Relaxed structures from a DFT study of a proton bound to O at the 180° domain wall on (11-20) in wurtzite ZnO

They can include metastable forms and reference structures, such as a clean host or a free molecule. Learned potentials proposed many of the starting structures, and made any amorphous part.

The defect with the wall at one place (HO120Zn120, charge +1), relaxed in r2SCAN+rVV10:
241
Lattice="10.3901 0 0 0 11.1751 0 -0.0021 2.7935 24.3539" pbc="T T T"
O 2.786 3.079 0.859
Zn 4.814 3.09 0.863
O 7.983 3.079 0.859
Zn 10.011 3.089 0.864
O 0.189 4.933 0.86
Zn 2.217 4.923 0.867
O 5.385 4.933 0.861
Zn 7.413 4.923 0.867
O 2.786 8.666 0.861
Zn 4.814 8.676 0.868
O 7.983 8.666 0.861
Zn 10.011 8.676 0.866
O 0.189 10.52 0.86
Zn 2.217 10.51 0.868
O 5.385 10.519 0.862
Zn 7.413 10.509 0.868
O 2.806 0.285 2.466
Zn 4.776 0.283 2.451
O 8.003 0.285 2.465
Zn 9.973 0.283 2.453
O 0.209 2.14 2.462
Zn 2.18 2.142 2.451
O 5.405 2.139 2.459
Zn 7.375 2.142 2.45
O 2.806 5.872 2.465
Zn 4.777 5.871 2.452
O 8.002 5.872 2.464
Zn 9.973 5.871 2.452
O 0.209 7.727 2.465
Zn 2.18 7.729 2.454
O 5.405 7.727 2.464
Zn 7.375 7.729 2.454
O 2.803 3.076 4.073
Zn 4.772 3.079 4.057
O 7.999 3.077 4.07
Zn 9.969 3.079 4.062
O 0.206 4.938 4.075
Zn 2.176 4.937 4.069
O 5.401 4.938 4.073
Zn 7.371 4.937 4.067
O 2.803 8.663 4.075
Zn 4.773 8.664 4.066
O 7.999 8.663 4.074
Zn 9.969 8.664 4.067
O 0.206 10.524 4.074
Zn 2.176 10.522 4.069
O 5.402 10.523 4.07
Zn 7.372 10.523 4.066
O 0.203 2.141 5.68
Zn 2.174 2.142 5.671
O 5.399 2.143 5.674
Zn 7.37 2.145 5.669
O 2.802 5.87 5.688
Zn 4.773 5.87 5.673
O 7.994 5.869 5.687
Zn 9.965 5.872 5.673
O 0.204 7.732 5.687
Zn 2.175 7.731 5.677
O 5.4 7.729 5.683
Zn 7.371 7.731 5.675
O 2.801 11.458 5.688
Zn 4.772 11.457 5.667
O 7.995 11.46 5.685
Zn 9.966 11.455 5.672
O 2.784 3.074 7.303
Zn 4.753 3.079 7.257
O 7.995 3.078 7.295
Zn 9.966 3.08 7.268
O 0.197 4.94 7.299
Zn 2.168 4.94 7.286
O 5.39 4.934 7.3
Zn 7.363 4.939 7.286
O 2.799 8.665 7.3
Zn 4.77 8.667 7.278
O 7.994 8.665 7.297
Zn 9.964 8.669 7.282
O 0.201 10.531 7.299
Zn 2.172 10.524 7.286
O 5.394 10.528 7.29
Zn 7.364 10.522 7.28
Zn 2.154 2.143 8.902
O 5.387 2.129 8.874
Zn 7.354 2.126 8.868
O 0.18 2.156 8.92
O 2.783 5.867 8.915
Zn 4.752 5.89 8.882
O 7.995 5.87 8.907
Zn 9.966 5.89 8.889
O 0.2 7.744 8.909
Zn 2.17 7.736 8.901
O 5.395 7.738 8.901
Zn 7.366 7.734 8.898
Zn 4.745 11.447 8.885
O 2.776 11.46 8.92
O 7.995 11.455 8.905
Zn 9.964 11.457 8.895
Zn 4.845 3.144 10.414
Zn 9.833 3.15 10.407
O 2.824 3.087 10.505
O 7.887 3.073 10.531
O 0.18 4.94 10.523
Zn 2.153 4.943 10.519
O 5.387 4.989 10.523
Zn 7.354 4.98 10.517
Zn 4.756 8.646 10.506
O 2.787 8.663 10.527
O 7.994 8.656 10.525
Zn 9.964 8.661 10.514
O 0.183 10.543 10.535
Zn 2.156 10.52 10.519
O 5.397 10.509 10.488
Zn 7.365 10.506 10.489
O 5.241 2.149 12.146
Zn 7.276 2.144 12.149
H 0.925 2.184 12.088
O 10.35 2.165 12.132
O 2.783 5.862 12.136
Zn 4.751 5.892 12.148
O 7.999 5.877 12.136
Zn 9.969 5.894 12.139
O 0.205 7.744 12.135
Zn 2.176 7.732 12.146
O 5.393 7.745 12.136
Zn 7.365 7.739 12.146
Zn 4.86 11.333 12.143
O 2.839 11.419 12.14
Zn 9.864 11.359 12.148
O 7.909 11.464 12.14
Zn 2.988 2.144 12.157
O 0.175 4.949 13.74
Zn 2.208 4.926 13.741
O 5.385 4.985 13.75
Zn 7.413 4.963 13.742
O 7.994 8.655 13.744
Zn 10.024 8.674 13.749
O 0.177 10.54 13.741
O 2.81 3.089 13.783
O 7.879 3.068 13.757
Zn 9.896 3.17 13.829
O 2.772 8.659 13.751
Zn 4.801 8.655 13.754
Zn 2.21 10.506 13.752
O 5.385 10.5 13.782
Zn 7.411 10.485 13.77
Zn 4.925 3.146 13.865
Zn 2.837 2.116 15.5
O 4.87 2.13 15.495
Zn 7.976 2.114 15.502
O 10.01 2.147 15.463
Zn 0.232 5.897 15.485
O 2.252 5.863 15.455
Zn 5.435 5.905 15.502
O 7.459 5.873 15.466
Zn 2.814 7.712 15.481
O 4.842 7.736 15.473
Zn 8.029 7.721 15.482
O 10.055 7.739 15.461
O 7.448 11.441 15.47
Zn 0.217 11.482 15.478
O 2.245 11.457 15.459
Zn 5.424 11.451 15.504
Zn 0.258 3.075 17.074
O 2.229 3.073 17.067
Zn 5.457 3.083 17.112
O 7.424 3.081 17.082
Zn 2.856 4.934 17.067
O 4.828 4.934 17.067
Zn 8.059 4.936 17.076
O 10.028 4.934 17.06
Zn 0.261 8.67 17.076
O 2.23 8.661 17.068
Zn 5.455 8.665 17.08
O 7.426 8.661 17.067
Zn 2.849 10.518 17.072
O 4.82 10.52 17.084
Zn 8.058 10.515 17.084
O 10.027 10.529 17.063
O 10.025 2.143 18.677
Zn 0.261 5.871 18.686
O 2.232 5.865 18.673
Zn 5.455 5.87 18.693
O 7.425 5.867 18.677
Zn 2.858 7.726 18.689
O 4.828 7.728 18.681
Zn 8.052 7.726 18.691
O 10.022 7.73 18.674
Zn 0.26 11.457 18.692
O 2.229 11.454 18.677
Zn 5.454 11.456 18.701
O 7.424 11.455 18.68
Zn 2.851 13.314 18.696
O 4.822 13.314 18.695
Zn 8.056 13.313 18.7
Zn 0.257 3.078 20.297
O 2.227 3.075 20.293
Zn 5.453 3.076 20.308
O 7.423 3.075 20.295
Zn 2.855 4.935 20.293
O 4.825 4.935 20.29
Zn 8.051 4.934 20.295
O 10.021 4.938 20.285
Zn 0.258 8.662 20.293
O 2.228 8.66 20.288
Zn 5.453 8.662 20.298
O 7.423 8.661 20.29
Zn 2.855 10.52 20.295
O 4.825 10.52 20.297
Zn 8.05 10.52 20.298
O 10.02 10.523 20.289
Zn 0.255 5.87 21.907
O 2.225 5.871 21.897
Zn 5.45 5.87 21.91
O 7.42 5.871 21.898
Zn 2.852 7.728 21.91
O 4.822 7.726 21.901
Zn 8.048 7.728 21.91
O 10.018 7.727 21.898
Zn 0.255 11.456 21.91
O 2.225 11.458 21.899
Zn 5.45 11.456 21.915
O 7.42 11.458 21.901
Zn 2.851 13.315 21.912
O 4.821 13.312 21.906
Zn 8.048 13.315 21.915
O 10.018 13.314 21.899
Zn 0.218 3.088 23.496
O 2.245 3.078 23.505
Zn 5.412 3.089 23.5
O 7.441 3.079 23.506
Zn 2.814 4.923 23.495
O 4.842 4.932 23.502
Zn 8.01 4.922 23.495
O 10.038 4.933 23.501
Zn 0.218 8.676 23.495
O 2.245 8.665 23.503
Zn 5.413 8.675 23.497
O 7.441 8.665 23.503
Zn 2.814 10.51 23.497
O 4.842 10.518 23.506
Zn 8.011 10.509 23.498
O 10.038 10.52 23.503

The defect with the wall at one place (HO120Zn120, charge +1), relaxed in r2SCAN+rVV10:
241
Lattice="10.3901 0 0 0 11.1751 0 -0.0021 2.7935 24.3539" pbc="T T T"
O 2.789 3.077 0.859
Zn 4.817 3.09 0.863
O 7.985 3.078 0.859
Zn 10.013 3.089 0.865
O 0.192 4.933 0.861
Zn 2.22 4.921 0.867
O 5.388 4.933 0.86
Zn 7.416 4.922 0.867
O 2.789 8.664 0.861
Zn 4.817 8.676 0.867
O 7.985 8.664 0.861
Zn 10.013 8.676 0.867
O 0.192 10.52 0.861
Zn 2.22 10.508 0.868
O 5.388 10.519 0.861
Zn 7.416 10.508 0.868
Zn 7.376 2.14 2.45
O 2.807 0.283 2.466
Zn 4.777 0.282 2.451
O 8.003 0.284 2.465
Zn 9.974 0.282 2.453
O 0.21 2.139 2.463
Zn 2.18 2.14 2.451
O 5.406 2.138 2.459
O 2.807 5.87 2.466
Zn 4.778 5.87 2.451
O 8.003 5.871 2.465
Zn 9.973 5.87 2.453
O 0.21 7.726 2.465
Zn 2.18 7.728 2.454
O 5.406 7.726 2.464
Zn 7.376 7.728 2.453
O 2.801 3.075 4.073
Zn 4.771 3.078 4.056
O 7.998 3.076 4.071
Zn 9.968 3.077 4.063
O 0.205 4.937 4.076
Zn 2.175 4.936 4.069
O 5.4 4.936 4.073
Zn 7.37 4.935 4.067
O 2.802 8.661 4.075
Zn 4.772 8.662 4.066
O 7.998 8.661 4.074
Zn 9.968 8.662 4.068
O 0.205 10.523 4.074
Zn 2.175 10.521 4.068
O 5.4 10.521 4.07
Zn 7.37 10.521 4.066
O 0.2 2.139 5.682
Zn 2.171 2.14 5.671
O 5.396 2.141 5.673
Zn 7.367 2.143 5.668
O 2.799 5.868 5.689
Zn 4.77 5.869 5.673
O 7.992 5.867 5.688
Zn 9.963 5.87 5.675
O 0.201 7.73 5.688
Zn 2.173 7.73 5.677
O 5.397 7.728 5.683
Zn 7.368 7.729 5.675
O 2.798 11.456 5.688
Zn 4.769 11.455 5.666
O 7.992 11.458 5.685
Zn 9.963 11.454 5.673
O 2.78 3.072 7.302
Zn 4.749 3.077 7.256
O 7.991 3.076 7.294
Zn 9.962 3.077 7.27
O 0.193 4.937 7.301
Zn 2.164 4.938 7.287
O 5.386 4.933 7.3
Zn 7.359 4.938 7.287
O 2.795 8.663 7.3
Zn 4.766 8.665 7.278
O 7.989 8.662 7.298
Zn 9.96 8.666 7.284
O 0.197 10.528 7.3
Zn 2.168 10.522 7.286
O 5.389 10.526 7.29
Zn 7.36 10.521 7.279
Zn 2.147 2.142 8.9
O 5.382 2.127 8.873
Zn 7.35 2.125 8.869
O 0.174 2.152 8.922
O 2.777 5.865 8.916
Zn 4.746 5.887 8.881
O 7.988 5.868 8.908
Zn 9.959 5.885 8.892
O 0.194 7.739 8.909
Zn 2.164 7.733 8.9
O 5.389 7.735 8.901
Zn 7.361 7.732 8.899
Zn 4.739 11.446 8.884
O 2.77 11.458 8.921
O 7.989 11.453 8.905
Zn 9.958 11.453 8.896
Zn 4.839 3.142 10.412
Zn 9.83 3.141 10.416
O 2.815 3.089 10.503
O 7.881 3.072 10.531
O 0.171 4.936 10.527
Zn 2.145 4.944 10.523
O 5.38 4.987 10.524
Zn 7.349 4.98 10.522
Zn 4.748 8.642 10.508
O 2.778 8.661 10.527
O 7.987 8.655 10.526
Zn 9.958 8.653 10.517
O 0.175 10.536 10.536
Zn 2.149 10.519 10.52
O 5.388 10.505 10.487
Zn 7.357 10.506 10.49
Zn 2.978 2.134 12.144
O 5.224 2.149 12.144
Zn 7.258 2.143 12.142
H 0.903 2.183 12.131
O 10.328 2.161 12.142
O 2.771 5.858 12.143
Zn 4.739 5.895 12.141
O 7.984 5.875 12.142
Zn 9.953 5.884 12.14
O 0.191 7.739 12.141
Zn 2.161 7.73 12.14
Zn 7.352 7.74 12.14
O 5.38 7.75 12.141
Zn 4.851 11.328 12.14
O 2.83 11.411 12.143
Zn 9.846 11.353 12.141
O 7.893 11.461 12.142
O 0.188 10.535 13.742
O 2.828 3.091 13.786
O 7.895 3.073 13.752
O 0.182 4.935 13.752
Zn 2.155 4.942 13.768
O 5.392 4.987 13.757
Zn 7.361 4.976 13.768
Zn 4.758 8.645 13.78
O 2.79 8.658 13.753
O 7.997 8.657 13.754
Zn 9.968 8.657 13.77
Zn 2.16 10.512 13.771
O 5.4 10.505 13.792
Zn 7.368 10.504 13.801
Zn 4.847 3.147 13.881
Zn 9.845 3.144 13.877
Zn 2.207 2.119 15.368
O 5.381 2.127 15.405
Zn 7.405 2.107 15.395
O 0.177 2.152 15.356
O 2.774 5.862 15.362
Zn 4.802 5.908 15.383
O 7.99 5.871 15.366
Zn 10.019 5.903 15.372
O 0.192 7.742 15.364
Zn 2.219 7.713 15.365
O 5.388 7.739 15.373
Zn 7.417 7.716 15.367
O 2.768 11.451 15.359
Zn 4.795 11.464 15.378
O 7.994 11.453 15.368
Zn 10.02 11.47 15.368
Zn 0.234 3.092 17.106
O 2.255 3.067 17.072
Zn 5.434 3.099 17.129
O 7.459 3.079 17.082
Zn 2.821 4.915 17.094
O 4.85 4.935 17.075
Zn 8.029 4.925 17.095
O 10.057 4.936 17.07
Zn 0.234 8.679 17.099
O 2.26 8.658 17.075
Zn 5.43 8.686 17.102
O 7.457 8.665 17.076
Zn 2.819 10.504 17.099
O 4.844 10.525 17.085
Zn 8.035 10.505 17.103
O 10.061 10.527 17.075
Zn 0.267 5.872 18.683
O 2.237 5.867 18.679
Zn 5.46 5.872 18.684
O 7.431 5.87 18.679
Zn 2.865 7.725 18.684
O 4.836 7.728 18.681
Zn 8.058 7.727 18.684
O 10.029 7.728 18.68
Zn 0.268 11.458 18.69
O 2.236 11.457 18.683
Zn 5.461 11.457 18.689
O 7.432 11.458 18.68
Zn 2.863 13.313 18.686
O 4.833 13.313 18.695
Zn 8.06 13.314 18.693
O 10.03 13.315 18.684
Zn 0.268 3.079 20.302
O 2.237 3.073 20.29
Zn 5.463 3.08 20.309
O 7.432 3.074 20.294
Zn 2.866 4.932 20.297
O 4.835 4.938 20.288
Zn 8.06 4.933 20.297
O 10.029 4.938 20.287
Zn 0.268 8.665 20.298
O 2.237 8.659 20.288
Zn 5.463 8.665 20.299
O 7.432 8.66 20.289
Zn 2.866 10.517 20.299
O 4.835 10.523 20.293
Zn 8.059 10.519 20.299
O 10.028 10.523 20.29
Zn 0.262 5.87 21.909
O 2.232 5.87 21.898
Zn 5.457 5.871 21.909
O 7.427 5.871 21.898
Zn 2.859 7.727 21.91
O 4.829 7.727 21.9
Zn 8.055 7.728 21.91
O 10.025 7.727 21.899
Zn 0.262 11.456 21.911
O 2.232 11.457 21.899
Zn 5.457 11.457 21.913
O 7.427 11.458 21.9
Zn 2.858 13.314 21.911
O 4.828 13.313 21.905
Zn 8.055 13.315 21.913
O 10.025 13.314 21.9
Zn 0.222 3.089 23.498
O 2.25 3.076 23.504
Zn 5.417 3.09 23.5
O 7.446 3.077 23.505
Zn 2.819 4.92 23.495
O 4.847 4.933 23.501
Zn 8.015 4.921 23.495
O 10.043 4.933 23.502
Zn 0.222 8.676 23.497
O 2.25 8.664 23.503
Zn 5.418 8.676 23.497
O 7.446 8.664 23.503
Zn 2.819 10.508 23.497
O 4.847 10.519 23.505
Zn 8.015 10.508 23.497
O 10.043 10.52 23.504
